Relaxed point defects in MoS4B2 (P-6)

Each is one defect in a periodic cell, named by the atoms that it adds and removes. Nearby atoms may have rearranged, and its site needn't be the most stable one. Unless it was free, the lattice is the bulk crystal's, which may come from another functional.

Mo in place of one S atom (B42Mo22S83, charge -2), loosely relaxed in r2SCAN+rVV10:
147
Lattice="0 0 13.6068 12.2856 7.0931 0 0 14.1862 0" pbc="T T T"
Mo 11.048 13.215 0.048
Mo 10.464 16.248 0.049
Mo 4.604 4.087 0.089
Mo 1.691 5.107 0.067
Mo 6.952 6.114 0.053
Mo 4.035 7.135 0.053
Mo 12.228 7.125 0.095
Mo 1.108 8.15 0.05
Mo 9.298 8.147 0.052
Mo 6.368 9.155 0.056
Mo 3.445 10.181 0.083
Mo 11.636 10.173 0.071
Mo 0.512 11.191 0.079
Mo 8.703 11.187 0.055
Mo 5.779 12.218 0.104
Mo 8.125 14.226 0.075
Mo 5.195 15.24 0.146
Mo 7.542 17.27 0.072
Mo 9.877 19.291 0.054
Mo 2.261 2.068 0.153
Mo 2.844 13.222 0.176
S 8.129 4.777 1.648
S 5.201 5.794 1.648
S 2.281 6.807 1.638
S 10.454 6.795 1.647
S 7.547 7.802 1.633
S 4.624 8.811 1.65
S 9.873 9.839 1.638
S 6.959 10.837 1.648
S 12.219 11.871 1.645
S 9.303 12.869 1.644
S 11.643 14.899 1.628
S 8.723 15.914 1.649
S 11.033 17.935 1.643
S 0.49 1.729 1.698
S 2.849 3.779 1.689
S 1.683 9.834 1.651
S 4.041 11.839 1.704
S 1.072 12.867 1.714
S 6.396 13.892 1.697
S 5.799 16.957 1.683
S 3.356 14.93 1.959
Mo 3.043 15.131 4.49
S 0.604 3.026 5.033
S 3.577 4.03 5.042
S 2.404 12.118 5.035
S 0.005 14.143 5.032
S 6.488 5.034 5.069
S 1.212 6.038 5.06
S 9.384 6.039 5.073
S 4.148 7.072 5.064
S 7.062 8.078 5.086
S 1.805 9.068 5.076
S 9.983 9.083 5.072
S 4.735 10.104 5.069
S 7.677 11.106 5.08
S 10.567 12.141 5.071
S 5.349 13.118 5.05
S 8.248 14.164 5.069
S 11.165 15.175 5.089
S 5.953 16.188 5.058
S 8.856 17.211 5.077
S 11.768 18.214 5.071
B 2.376 2.66 5.764
B 1.788 13.831 5.769
B 4.765 14.819 5.789
B 5.32 3.678 5.882
B 0.024 4.688 5.883
B 2.986 5.712 5.878
B 5.894 6.72 5.904
B 0.638 7.721 5.902
B 8.816 7.733 5.907
B 3.566 8.749 5.9
B 11.743 8.743 5.868
B 6.482 9.767 5.908
B 1.241 10.771 5.881
B 9.409 10.769 5.906
B 4.153 11.798 5.881
B 7.079 12.786 5.89
B 9.982 13.819 5.906
B 7.683 15.87 5.894
B 10.599 16.88 5.907
B 8.231 18.888 5.909
B 11.14 19.911 5.885
B 2.39 2.649 7.504
B 1.814 13.835 7.509
B 4.721 14.829 7.519
B 5.314 3.679 7.603
B 0.043 4.685 7.606
B 2.976 5.702 7.603
B 5.893 6.719 7.631
B 0.637 7.726 7.627
B 8.822 7.736 7.633
B 3.563 8.748 7.628
B 11.753 8.748 7.593
B 6.479 9.769 7.633
B 1.236 10.784 7.604
B 9.412 10.773 7.631
B 4.144 11.798 7.603
B 7.066 12.805 7.615
B 9.986 13.818 7.633
B 7.661 15.855 7.618
B 10.592 16.873 7.632
B 8.236 18.887 7.635
B 11.165 19.908 7.609
S 0.65 2.997 8.412
S 3.552 4.001 8.406
S 2.393 12.155 8.413
S 5.307 13.157 8.424
S 0.07 14.162 8.414
S 2.975 15.171 8.379
S 5.89 16.172 8.418
S 6.48 5.031 8.464
S 1.221 6.033 8.45
S 9.414 6.051 8.466
S 4.141 7.055 8.462
S 7.064 8.077 8.462
S 1.808 9.089 8.453
S 10.003 9.084 8.454
S 4.726 10.111 8.46
S 7.657 11.119 8.461
S 10.584 12.126 8.463
S 8.234 14.161 8.463
S 11.167 15.172 8.459
S 8.832 17.203 8.469
S 11.77 18.223 8.451
S 0.548 1.717 12.125
S 2.852 3.724 12.121
S 8.123 4.759 12.078
S 5.189 5.764 12.086
S 2.283 6.793 12.077
S 10.492 6.798 12.091
S 7.544 7.805 12.08
S 4.609 8.837 12.085
S 9.888 9.844 12.085
S 1.7 9.862 12.094
S 6.929 10.869 12.1
S 4.011 11.901 12.145
S 12.229 11.852 12.083
S 1.14 12.89 12.134
S 9.282 12.883 12.078
S 6.344 13.915 12.134
S 11.644 14.901 12.073
S 8.698 15.909 12.085
S 5.767 16.905 12.134
S 11.056 17.945 12.083
S 3.438 14.898 12.209

Mo in place of one S atom (B42Mo22S83, charge -4), loosely relaxed in r2SCAN+rVV10:
147
Lattice="0 0 13.6068 12.2856 7.0931 0 0 14.1862 0" pbc="T T T"
Mo 4.623 4.077 0.102
Mo 1.687 5.106 0.079
Mo 6.969 6.101 0.062
Mo 4.054 7.121 0.063
Mo 12.238 7.11 0.105
Mo 1.127 8.126 0.06
Mo 9.313 8.13 0.06
Mo 6.383 9.144 0.063
Mo 3.456 10.143 0.086
Mo 11.631 10.171 0.083
Mo 0.53 11.165 0.084
Mo 8.712 11.171 0.065
Mo 5.79 12.204 0.111
Mo 11.055 13.194 0.062
Mo 8.148 14.219 0.084
Mo 10.483 16.237 0.061
Mo 7.57 17.25 0.082
Mo 9.889 19.279 0.064
Mo 2.367 1.939 0.191
Mo 2.884 13.321 0.176
Mo 5.115 15.215 0.15
S 7.561 7.789 1.636
S 1.699 9.817 1.649
S 9.877 9.823 1.65
S 11.659 14.88 1.635
S 11.051 17.925 1.649
S 0.508 1.715 1.704
S 2.854 3.751 1.684
S 8.137 4.76 1.657
S 5.217 5.776 1.658
S 2.303 6.788 1.654
S 10.472 6.78 1.656
S 4.642 8.8 1.659
S 6.962 10.827 1.654
S 4.034 11.849 1.699
S 12.226 11.856 1.653
S 1.094 12.854 1.712
S 9.303 12.855 1.658
S 6.387 13.889 1.7
S 8.74 15.9 1.657
S 5.802 16.931 1.692
S 3.362 14.946 2.174
Mo 3.032 15.178 4.593
S 0.594 3.041 5.023
S 3.569 4.069 5.044
S 2.384 12.097 5.027
S 5.337 13.13 5.044
S 12.28 21.235 5.019
S 6.471 5.044 5.064
S 9.368 6.047 5.062
S 1.201 6.051 5.052
S 4.139 7.093 5.055
S 7.052 8.089 5.077
S 1.793 9.068 5.068
S 9.979 9.087 5.062
S 4.726 10.118 5.059
S 7.668 11.114 5.068
S 10.556 12.152 5.058
S 8.237 14.177 5.053
S 11.153 15.185 5.077
S 5.946 16.2 5.061
S 8.846 17.225 5.066
S 11.758 18.218 5.061
B 1.793 13.809 5.749
B 2.362 2.72 5.767
B 4.772 14.817 5.805
B 5.308 3.692 5.878
B 0.011 4.701 5.872
B 2.983 5.739 5.874
B 5.883 6.731 5.895
B 0.627 7.728 5.893
B 8.806 7.741 5.895
B 11.744 8.749 5.852
B 3.558 8.763 5.892
B 6.473 9.779 5.897
B 1.231 10.765 5.875
B 9.402 10.775 5.892
B 4.137 11.809 5.867
B 7.07 12.797 5.877
B 9.97 13.83 5.893
B 7.679 15.886 5.886
B 10.59 16.892 5.897
B 8.216 18.899 5.899
B 11.123 19.918 5.871
B 2.381 2.672 7.494
B 1.809 13.84 7.483
B 4.719 14.839 7.524
B 5.304 3.691 7.598
B 0.031 4.697 7.594
B 2.97 5.72 7.597
B 5.883 6.731 7.621
B 0.625 7.735 7.617
B 8.812 7.746 7.618
B 3.553 8.762 7.617
B 11.748 8.754 7.576
B 6.471 9.781 7.62
B 1.223 10.787 7.595
B 9.403 10.781 7.616
B 4.134 11.811 7.589
B 7.057 12.815 7.601
B 9.975 13.829 7.618
B 7.654 15.868 7.608
B 10.58 16.884 7.619
B 8.224 18.898 7.623
B 11.151 19.917 7.593
S 0.635 3.008 8.402
S 3.544 4.019 8.406
S 1.209 6.045 8.444
S 1.797 9.096 8.448
S 9.996 9.091 8.441
S 2.384 12.16 8.402
S 5.3 13.159 8.422
S 0.06 14.168 8.396
S 2.963 15.182 8.359
S 11.154 15.183 8.449
S 5.888 16.187 8.42
S 11.757 18.232 8.442
S 6.47 5.044 8.458
S 9.402 6.062 8.456
S 4.132 7.07 8.458
S 7.055 8.089 8.452
S 4.717 10.124 8.451
S 7.65 11.128 8.451
S 10.573 12.136 8.452
S 8.225 14.17 8.453
S 8.822 17.215 8.461
S 8.132 4.744 12.084
S 5.203 5.741 12.096
S 2.301 6.77 12.084
S 10.51 6.785 12.096
S 7.558 7.792 12.085
S 4.628 8.819 12.087
S 1.71 9.837 12.105
S 9.897 9.825 12.088
S 6.938 10.861 12.104
S 12.237 11.839 12.099
S 9.29 12.865 12.087
S 3.461 14.889 12.088
S 11.657 14.881 12.086
S 8.719 15.897 12.098
S 11.073 17.933 12.089
S 0.588 1.713 12.156
S 2.859 3.679 12.157
S 4.009 11.902 12.165
S 1.172 12.882 12.152
S 6.343 13.914 12.154
S 5.772 16.875 12.153

Mo in place of one S atom (B42Mo22S83, charge +1, atomic moments summing to 0.9 μB), loosely relaxed in r2SCAN+rVV10:
147
Lattice="0 0 13.6068 12.2856 7.0931 0 0 14.1862 0" pbc="T T T"
Mo 2.319 2.05 0.026
Mo 1.628 5.076 0.025
Mo 12.268 7.119 0.041
Mo 1.175 8.101 0.019
Mo 3.503 10.14 0.045
Mo 5.845 12.176 0.03
Mo 2.912 13.186 0.043
Mo 8.201 14.199 0.011
Mo 5.255 15.221 0.049
Mo 10.518 16.18 0.042
Mo 4.633 4.083 0.071
Mo 7.012 6.086 0.084
Mo 4.07 7.087 0.059
Mo 9.385 8.134 0.062
Mo 6.428 9.117 0.051
Mo 0.57 11.154 0.054
Mo 7.59 17.24 0.069
Mo 9.934 19.258 0.08
S 0.557 1.777 1.581
S 2.799 3.749 1.623
S 2.275 6.729 1.619
S 10.541 6.776 1.646
S 7.627 7.794 1.639
S 4.665 8.781 1.634
S 1.744 9.796 1.614
S 7.02 10.821 1.592
S 4.094 11.837 1.621
S 9.4 12.797 1.621
S 1.154 12.861 1.628
S 6.451 13.863 1.608
S 11.737 14.7 1.584
S 3.496 14.882 1.612
S 8.77 15.863 1.624
S 5.815 16.913 1.64
S 11.105 17.864 1.632
S 8.182 4.732 1.666
S 5.236 5.757 1.657
S 10.028 9.945 1.66
Mo 11.65 11.907 2.023
S 10.582 12.143 5.045
S 0.607 3.04 5.073
S 3.541 4.046 5.08
S 6.455 5.057 5.078
S 1.188 6.067 5.076
S 9.373 6.067 5.074
S 4.114 7.086 5.072
S 7.027 8.097 5.083
S 1.774 9.109 5.082
S 9.959 9.094 5.068
S 4.695 10.128 5.075
S 7.625 11.138 5.067
S 2.361 12.15 5.077
S 5.278 13.162 5.071
S 0.02 14.178 5.067
S 8.206 14.179 5.053
S 2.94 15.192 5.082
S 11.133 15.207 5.065
S 5.867 16.198 5.082
S 8.79 17.226 5.07
S 11.725 18.24 5.082
B 2.369 2.695 5.909
B 5.291 3.704 5.918
B 0.035 4.718 5.915
B 2.953 5.733 5.91
B 5.861 6.742 5.916
B 8.78 7.749 5.91
B 0.599 7.765 5.906
B 3.529 8.771 5.915
B 11.717 8.766 5.901
B 6.446 9.785 5.911
B 1.189 10.802 5.917
B 9.374 10.783 5.881
B 4.111 11.812 5.915
B 7.035 12.828 5.901
B 1.769 13.837 5.914
B 9.96 13.855 5.875
B 4.696 14.849 5.915
B 7.624 15.869 5.905
B 10.543 16.894 5.907
B 8.204 18.907 5.915
B 11.129 19.925 5.912
B 2.356 2.696 7.637
B 5.287 3.705 7.643
B 0.018 4.719 7.637
B 2.942 5.735 7.639
B 5.862 6.744 7.644
B 0.598 7.757 7.633
B 8.786 7.756 7.636
B 3.528 8.771 7.642
B 11.719 8.772 7.63
B 6.45 9.789 7.636
B 1.189 10.8 7.642
B 9.385 10.802 7.614
B 4.111 11.813 7.641
B 7.037 12.828 7.628
B 1.768 13.838 7.641
B 9.963 13.833 7.61
B 4.696 14.849 7.641
B 7.626 15.865 7.632
B 10.544 16.885 7.633
B 8.205 18.906 7.642
B 11.129 19.923 7.64
S 0.601 3.033 8.471
S 3.531 4.046 8.472
S 6.455 5.057 8.483
S 1.185 6.07 8.472
S 9.375 6.072 8.479
S 4.11 7.084 8.482
S 7.034 8.102 8.473
S 1.77 9.106 8.472
S 9.964 9.113 8.453
S 4.699 10.128 8.48
S 7.634 11.141 8.455
S 2.359 12.152 8.481
S 10.549 12.152 8.453
S 5.286 13.161 8.476
S 0.015 14.181 8.476
S 8.215 14.175 8.458
S 2.939 15.194 8.472
S 11.125 15.188 8.452
S 5.872 16.197 8.473
S 8.793 17.218 8.474
S 11.72 18.233 8.473
S 12.257 11.828 11.942
S 0.592 1.68 12.018
S 9.911 9.784 12.018
S 9.284 12.837 11.96
S 11.714 14.912 11.995
S 2.885 3.754 12.078
S 8.181 4.744 12.102
S 5.259 5.751 12.098
S 2.328 6.748 12.061
S 10.513 6.758 12.088
S 7.62 7.757 12.102
S 4.668 8.769 12.079
S 1.75 9.823 12.07
S 6.981 10.796 12.053
S 4.081 11.833 12.066
S 1.149 12.844 12.075
S 6.422 13.882 12.057
S 3.509 14.876 12.069
S 8.759 15.905 12.065
S 5.825 16.932 12.095
S 11.09 17.907 12.096
Mo 11.677 10.179 13.541
Mo 11.07 13.163 13.469
Mo 8.766 11.154 13.594

Mo in place of one S atom (B42Mo22S83, charge -1, atomic moments summing to 2.6 μB), relaxed in r2SCAN+rVV10:
147
Lattice="0 0 13.6068 12.2856 7.0931 0 0 14.1862 0" pbc="T T T"
Mo 6.951 6.125 0.047
Mo 4.024 7.141 0.047
Mo 1.106 8.158 0.047
Mo 9.297 8.157 0.047
Mo 6.364 9.162 0.047
Mo 11.049 13.217 0.047
Mo 10.462 16.257 0.047
Mo 9.874 19.305 0.049
Mo 2.266 2.071 0.093
Mo 4.602 4.106 0.066
Mo 1.682 5.118 0.057
Mo 12.218 7.14 0.069
Mo 3.439 10.181 0.063
Mo 11.633 10.181 0.061
Mo 0.51 11.197 0.06
Mo 8.7 11.197 0.05
Mo 5.776 12.212 0.074
Mo 2.854 13.22 0.1
Mo 8.121 14.234 0.061
Mo 5.19 15.25 0.1
Mo 7.536 17.275 0.061
S 2.844 3.775 1.65
S 8.125 4.783 1.637
S 5.198 5.799 1.637
S 2.274 6.811 1.634
S 10.457 6.807 1.639
S 7.544 7.814 1.621
S 4.613 8.82 1.636
S 1.679 9.846 1.636
S 9.87 9.852 1.63
S 6.948 10.846 1.634
S 12.215 11.874 1.641
S 9.295 12.88 1.635
S 11.638 14.907 1.622
S 8.714 15.92 1.638
S 11.032 17.945 1.629
S 0.502 1.733 1.659
S 4.03 11.857 1.664
S 1.085 12.876 1.661
S 6.381 13.897 1.66
S 3.427 14.916 1.739
S 5.786 16.959 1.651
Mo 2.984 15.164 4.513
S 0.634 3.017 5.076
S 3.563 4.026 5.084
S 6.485 5.026 5.068
S 1.219 6.036 5.07
S 9.396 6.035 5.069
S 4.151 7.069 5.064
S 7.069 8.073 5.081
S 1.81 9.063 5.076
S 10.002 9.074 5.076
S 4.737 10.106 5.069
S 7.678 11.104 5.076
S 2.392 12.113 5.073
S 10.577 12.131 5.07
S 5.334 13.134 5.076
S 0.043 14.141 5.069
S 8.245 14.156 5.066
S 11.167 15.167 5.084
S 5.922 16.167 5.083
S 8.846 17.201 5.07
S 11.77 18.206 5.074
B 2.389 2.662 5.871
B 5.312 3.669 5.897
B 0.036 4.689 5.9
B 2.988 5.715 5.897
B 5.898 6.715 5.902
B 0.639 7.719 5.905
B 8.826 7.728 5.904
B 3.57 8.748 5.902
B 11.764 8.739 5.894
B 6.487 9.764 5.905
B 1.24 10.758 5.898
B 9.419 10.764 5.905
B 4.148 11.797 5.895
B 7.079 12.787 5.897
B 1.805 13.815 5.866
B 9.987 13.812 5.903
B 4.739 14.822 5.866
B 7.675 15.853 5.898
B 10.594 16.866 5.905
B 8.234 18.88 5.904
B 11.153 19.898 5.895
B 2.394 2.657 7.589
B 5.316 3.674 7.623
B 0.047 4.685 7.625
B 2.981 5.703 7.624
B 5.898 6.715 7.629
B 0.639 7.723 7.631
B 8.827 7.729 7.63
B 3.568 8.745 7.629
B 11.76 8.741 7.622
B 6.486 9.764 7.63
B 1.235 10.771 7.623
B 9.416 10.768 7.631
B 4.147 11.792 7.622
B 7.069 12.799 7.623
B 1.812 13.819 7.586
B 9.99 13.812 7.631
B 4.722 14.825 7.585
B 7.66 15.845 7.624
B 10.589 16.862 7.63
B 8.239 18.88 7.63
B 11.168 19.899 7.622
S 2.978 15.163 8.448
S 0.639 3.001 8.458
S 3.567 4.015 8.454
S 6.488 5.029 8.467
S 1.223 6.035 8.465
S 9.413 6.043 8.467
S 4.149 7.057 8.469
S 7.07 8.072 8.46
S 1.812 9.078 8.463
S 10.001 9.078 8.462
S 4.734 10.102 8.465
S 7.663 11.112 8.464
S 2.398 12.127 8.456
S 10.582 12.123 8.469
S 5.316 13.139 8.455
S 0.058 14.152 8.457
S 8.239 14.154 8.467
S 11.167 15.166 8.46
S 5.903 16.174 8.451
S 8.833 17.196 8.468
S 11.766 18.211 8.46
S 0.526 1.731 12.095
S 2.848 3.748 12.096
S 8.121 4.771 12.073
S 5.192 5.782 12.075
S 2.273 6.801 12.07
S 10.475 6.808 12.076
S 7.542 7.815 12.073
S 4.606 8.834 12.074
S 1.687 9.857 12.08
S 9.881 9.852 12.078
S 6.937 10.866 12.083
S 4.02 11.883 12.102
S 12.22 11.862 12.074
S 1.113 12.89 12.099
S 9.286 12.886 12.075
S 6.354 13.908 12.104
S 3.441 14.908 12.132
S 11.636 14.907 12.073
S 8.699 15.92 12.079
S 5.77 16.93 12.104
S 11.045 17.952 12.076

B in place of one Mo atom (B43Mo20S84, charge +1), loosely relaxed in r2SCAN+rVV10:
147
Lattice="0 0 13.6068 12.2856 7.0931 0 0 14.1862 0" pbc="T T T"
Mo 6.461 9.117 0.026
Mo 9.336 8.099 0.09
Mo 8.746 11.143 0.089
B 11.487 10.097 1.008
S 0.507 1.706 1.519
S 2.856 3.7 1.453
S 5.231 5.715 1.536
S 2.309 6.729 1.517
S 1.742 9.795 1.541
S 12.222 11.784 1.515
S 1.165 12.827 1.536
S 6.421 13.863 1.543
S 3.473 14.873 1.506
S 11.697 14.871 1.526
S 8.756 15.877 1.535
S 5.817 16.901 1.52
S 11.094 17.895 1.539
S 8.175 18.9 1.55
S 10.538 6.732 1.574
S 7.571 7.721 1.626
S 4.661 8.766 1.563
S 6.968 10.826 1.625
S 4.078 11.829 1.55
S 9.354 12.865 1.565
S 9.825 9.789 1.865
S 0.002 0.004 5.115
S 0.582 3.039 5.114
S 3.516 4.055 5.099
S 6.444 5.07 5.102
S 1.17 6.077 5.1
S 9.362 6.086 5.119
S 4.102 7.094 5.099
S 7.027 8.111 5.129
S 1.76 9.115 5.105
S 4.688 10.135 5.105
S 7.619 11.145 5.126
S 2.346 12.16 5.102
S 10.535 12.153 5.115
S 5.269 13.168 5.101
S 8.195 14.184 5.101
S 2.924 15.2 5.105
S 11.115 15.201 5.106
S 5.856 16.207 5.101
S 8.779 17.231 5.101
S 11.708 18.246 5.109
S 9.952 9.11 5.155
B 2.342 2.704 5.936
B 5.272 3.714 5.929
B 0.003 4.728 5.946
B 8.193 4.729 5.942
B 2.927 5.744 5.932
B 5.852 6.754 5.944
B 0.586 7.764 5.935
B 3.516 8.78 5.938
B 1.177 10.807 5.936
B 4.098 11.82 5.939
B 7.023 12.836 5.943
B 1.756 13.846 5.942
B 9.946 13.846 5.939
B 4.68 14.857 5.933
B 7.61 15.873 5.935
B 10.532 16.892 5.935
B 11.119 19.932 5.948
B 8.776 7.765 5.973
B 11.708 8.779 5.97
B 6.437 9.798 5.954
B 9.368 10.807 5.966
B 2.343 2.706 7.663
B 5.272 3.713 7.657
B 0.004 4.729 7.674
B 2.928 5.744 7.662
B 5.849 6.752 7.674
B 0.586 7.765 7.663
B 8.776 7.766 7.701
B 3.515 8.78 7.666
B 11.71 8.782 7.698
B 6.434 9.798 7.681
B 1.178 10.807 7.663
B 9.366 10.811 7.693
B 4.097 11.821 7.665
B 7.02 12.839 7.672
B 1.757 13.846 7.671
B 9.946 13.848 7.669
B 4.679 14.858 7.66
B 7.61 15.873 7.664
B 10.532 16.892 7.663
B 8.193 18.914 7.671
B 11.119 19.931 7.678
S 0.598 3.048 8.514
S 3.523 4.057 8.487
S 6.44 5.062 8.502
S 1.174 6.081 8.503
S 9.364 6.072 8.519
S 4.097 7.092 8.505
S 7.014 8.107 8.516
S 1.758 9.114 8.493
S 9.951 9.122 8.538
S 4.679 10.136 8.508
S 7.608 11.154 8.511
S 2.348 12.157 8.503
S 10.54 12.167 8.513
S 5.264 13.174 8.501
S 0.008 14.182 8.521
S 8.194 14.188 8.506
S 2.926 15.205 8.493
S 11.116 15.204 8.491
S 5.853 16.208 8.488
S 8.779 17.228 8.502
S 11.711 18.239 8.495
S 2.896 3.708 11.925
S 0.602 1.617 11.95
S 8.176 4.738 11.981
S 5.265 5.761 11.975
S 2.355 6.797 11.954
S 10.496 6.815 12.017
S 4.718 8.788 12.017
S 1.76 9.808 11.988
S 4.109 11.802 11.986
S 12.281 11.886 11.952
S 1.16 12.806 11.964
S 9.345 12.769 12.014
S 6.432 13.833 11.984
S 3.527 14.826 11.956
S 11.692 14.889 11.966
S 8.759 15.867 11.975
S 5.839 16.889 11.968
S 11.093 17.911 11.982
S 7.666 7.814 12.052
S 7.088 10.775 12.051
S 10.734 9.947 12.882
Mo 2.31 1.998 13.484
Mo 4.651 4.052 13.529
Mo 1.722 5.084 13.484
Mo 11.1 13.204 13.538
Mo 12.28 21.246 13.546
Mo 7.012 6.076 13.583
Mo 4.089 7.085 13.567
Mo 1.163 8.112 13.553
Mo 3.508 10.132 13.579
Mo 0.567 11.142 13.564
Mo 5.847 12.153 13.585
Mo 2.914 13.16 13.552
Mo 8.178 14.183 13.563
Mo 5.253 15.197 13.554
Mo 10.512 16.218 13.557
Mo 7.586 17.229 13.556
Mo 9.928 19.259 13.568

B in place of one Mo atom (B43Mo20S84, charge -1), loosely relaxed in r2SCAN+rVV10:
147
Lattice="0 0 13.6068 12.2856 7.0931 0 0 14.1862 0" pbc="T T T"
Mo 1.162 8.073 0.023
Mo 1.766 4.996 0.114
Mo 11.061 13.117 0.115
B 11.76 10.291 1.003
S 10.561 6.833 1.449
S 0.587 1.752 1.523
S 8.225 4.762 1.524
S 7.647 7.792 1.51
S 9.989 9.854 1.514
S 1.157 12.874 1.521
S 5.883 16.906 1.544
S 11.105 17.939 1.531
S 2.993 3.684 1.602
S 5.292 5.758 1.554
S 2.362 6.759 1.622
S 4.68 8.78 1.558
S 1.744 9.811 1.559
S 6.977 10.798 1.568
S 4.08 11.821 1.559
S 9.293 12.856 1.617
S 6.435 13.856 1.561
S 3.542 14.838 1.563
S 11.691 14.879 1.609
S 8.78 15.901 1.559
S 0.022 4.779 1.886
S -0.001 0.004 5.092
S 0.585 3.046 5.102
S 3.513 4.061 5.109
S 6.438 5.068 5.093
S 1.17 6.084 5.107
S 9.36 6.081 5.089
S 4.094 7.095 5.095
S 7.016 8.111 5.096
S 1.754 9.115 5.104
S 9.947 9.12 5.103
S 4.679 10.138 5.091
S 7.613 11.153 5.102
S 2.342 12.162 5.091
S 10.532 12.163 5.104
S 5.264 13.174 5.093
S 8.192 14.19 5.097
S 2.92 15.207 5.102
S 11.111 15.203 5.111
S 5.85 16.211 5.102
S 8.776 17.231 5.095
S 11.705 18.243 5.101
B 2.337 2.708 5.939
B 5.267 3.717 5.935
B 8.19 4.731 5.93
B 2.924 5.748 5.942
B 5.847 6.756 5.931
B 0.581 7.768 5.943
B 8.773 7.768 5.929
B 3.512 8.782 5.933
B 11.701 8.783 5.938
B 6.433 9.802 5.929
B 1.173 10.809 5.932
B 9.363 10.809 5.939
B 4.094 11.824 5.929
B 12.284 11.825 5.939
B 7.019 12.84 5.933
B 1.751 13.849 5.931
B 9.941 13.849 5.943
B 4.675 14.861 5.932
B 7.606 15.876 5.934
B 10.528 16.893 5.937
B 11.115 19.934 5.93
B 2.337 2.708 7.664
B 5.268 3.717 7.66
B 8.189 4.731 7.655
B 2.924 5.747 7.668
B 5.846 6.756 7.657
B 0.581 7.769 7.667
B 8.772 7.768 7.654
B 3.512 8.783 7.659
B 11.701 8.782 7.665
B 6.433 9.802 7.654
B 1.173 10.81 7.656
B 9.363 10.808 7.664
B 4.094 11.824 7.654
B 12.284 11.824 7.663
B 7.019 12.84 7.66
B 1.751 13.849 7.657
B 9.942 13.849 7.669
B 4.675 14.86 7.657
B 7.606 15.876 7.661
B 10.528 16.895 7.661
B 11.115 19.934 7.656
S 0.001 0.001 8.5
S 0.584 3.047 8.503
S 3.517 4.057 8.496
S 6.439 5.069 8.495
S 1.167 6.08 8.505
S 9.357 6.081 8.492
S 4.097 7.098 8.502
S 7.016 8.113 8.484
S 1.757 9.12 8.492
S 9.943 9.114 8.493
S 4.681 10.14 8.494
S 7.609 11.151 8.49
S 2.344 12.161 8.493
S 10.534 12.16 8.505
S 5.262 13.173 8.495
S 8.188 14.189 8.504
S 2.92 15.204 8.49
S 11.111 15.208 8.5
S 5.85 16.209 8.49
S 8.774 17.234 8.497
S 11.706 18.247 8.488
S 10.554 6.796 11.924
S 0.668 1.687 11.988
S 2.892 3.737 12.034
S 8.194 4.744 11.965
S 5.247 5.757 11.999
S 7.576 7.781 11.962
S 4.648 8.764 11.998
S 1.739 9.755 12.022
S 9.894 9.86 11.999
S 6.989 10.823 11.989
S 4.094 11.808 11.993
S 1.198 12.812 11.961
S 9.398 12.835 12.031
S 6.454 13.849 12.002
S 3.552 14.858 11.987
S 8.798 15.872 12.001
S 5.86 16.903 12
S 11.126 17.876 11.984
S 2.277 6.664 12.076
S 11.701 14.74 12.082
S 12.016 11.034 12.874
Mo 0.045 0.028 13.49
Mo 9.353 8.163 13.486
Mo 9.96 19.281 13.525
Mo 2.429 2.032 13.588
Mo 4.693 4.065 13.586
Mo 7.029 6.095 13.557
Mo 4.082 7.089 13.601
Mo 6.421 9.12 13.565
Mo 3.5 10.126 13.585
Mo 0.581 11.151 13.569
Mo 8.708 11.212 13.595
Mo 5.835 12.16 13.584
Mo 2.935 13.17 13.565
Mo 8.196 14.199 13.594
Mo 5.286 15.2 13.58
Mo 10.541 16.207 13.594
Mo 7.626 17.245 13.565
